Relaxed surfaces of Hf3N2 (R-3m)

Miller indices refer to the conventional cell with roughly a = 3.2 Å, c = 23.3 Å. A slab's termination, or an adsorbate's site, needn't be the most stable one. Unless it was free, the lattice is the bulk crystal's, which may come from another functional.

A (01-15) slab with Hf3 beyond the crystal's formula (Hf30N18), relaxed in r2SCAN:
48
Lattice="3.2091 0 0 0 18.0961 0 0 0 25.0384" pbc="T T F"
N 0 4.957 7.568
Hf 1.605 6.487 7.575
N 1.605 13.996 7.573
Hf 0 15.523 7.563
Hf 1.605 3.437 7.836
N 1.605 10.84 7.852
Hf 0 12.448 7.874
Hf 1.605 0.162 8.005
Hf 0 9.324 8.047
Hf 0 5.124 9.899
Hf 1.605 14.233 9.918
N 1.605 3.53 10.022
N 0 12.583 9.985
Hf 0 1.933 10.14
Hf 1.605 11.001 10.18
N 1.605 0.345 10.282
N 0 9.425 10.259
Hf 1.605 7.761 10.37
Hf 0 16.853 10.36
Hf 1.605 3.699 12.254
Hf 0 12.754 12.255
N 0 2.076 12.381
N 1.605 11.131 12.408
Hf 1.605 0.512 12.519
Hf 0 9.56 12.519
N 1.605 7.989 12.63
N 0 17.043 12.657
Hf 0 6.365 12.784
Hf 1.605 15.421 12.784
Hf 0 2.266 14.678
Hf 1.605 11.358 14.669
N 1.605 0.679 14.756
N 0 9.695 14.779
Hf 1.605 8.119 14.858
Hf 0 17.187 14.898
N 1.605 15.589 15.017
Hf 1.605 4.886 15.121
N 0 6.536 15.053
Hf 0 13.996 15.14
Hf 1.605 0.861 17.033
Hf 0 9.796 16.992
Hf 0 6.672 17.164
N 1.605 8.28 17.186
Hf 1.605 15.682 17.202
Hf 0 3.597 17.475
N 1.605 5.124 17.465
Hf 1.605 12.632 17.464
N 0 14.163 17.471

A (01-15) slab with Hf beyond the crystal's formula (Hf28N18), relaxed in r2SCAN:
46
Lattice="3.2091 0 0 0 18.0961 0 0 0 25.0384" pbc="T T F"
Hf 0 15.505 7.635
N 1.605 13.99 7.652
Hf 1.605 3.287 7.834
N 0 1.712 7.857
N 1.605 10.863 7.935
Hf 0 12.447 7.953
Hf 1.605 0.197 8.079
Hf 0 9.312 8.153
Hf 0 5.124 9.753
N 1.605 3.507 9.96
Hf 1.605 14.208 10.009
Hf 0 1.95 10.142
N 0 12.582 10.07
Hf 1.605 11.013 10.241
N 1.605 0.342 10.275
Hf 1.605 7.825 10.324
N 0 9.471 10.288
Hf 0 16.789 10.408
Hf 1.605 3.692 12.201
N 0 2.08 12.379
Hf 0 12.776 12.378
Hf 1.605 0.512 12.519
Hf 0 9.56 12.519
N 1.605 11.147 12.457
N 1.605 7.973 12.581
Hf 0 6.344 12.66
N 0 17.04 12.66
Hf 1.605 15.428 12.838
Hf 0 2.331 14.631
Hf 1.605 11.295 14.714
N 1.605 0.681 14.763
Hf 1.605 8.107 14.797
N 0 9.649 14.75
Hf 0 17.17 14.897
Hf 1.605 4.912 15.03
N 0 6.538 14.968
N 1.605 15.613 15.078
Hf 0 13.996 15.286
Hf 0 9.808 16.885
Hf 1.605 0.826 16.959
Hf 0 6.672 17.086
N 1.605 8.257 17.103
Hf 1.605 15.833 17.204
N 0 17.407 17.181
Hf 0 3.615 17.403
N 1.605 5.129 17.387
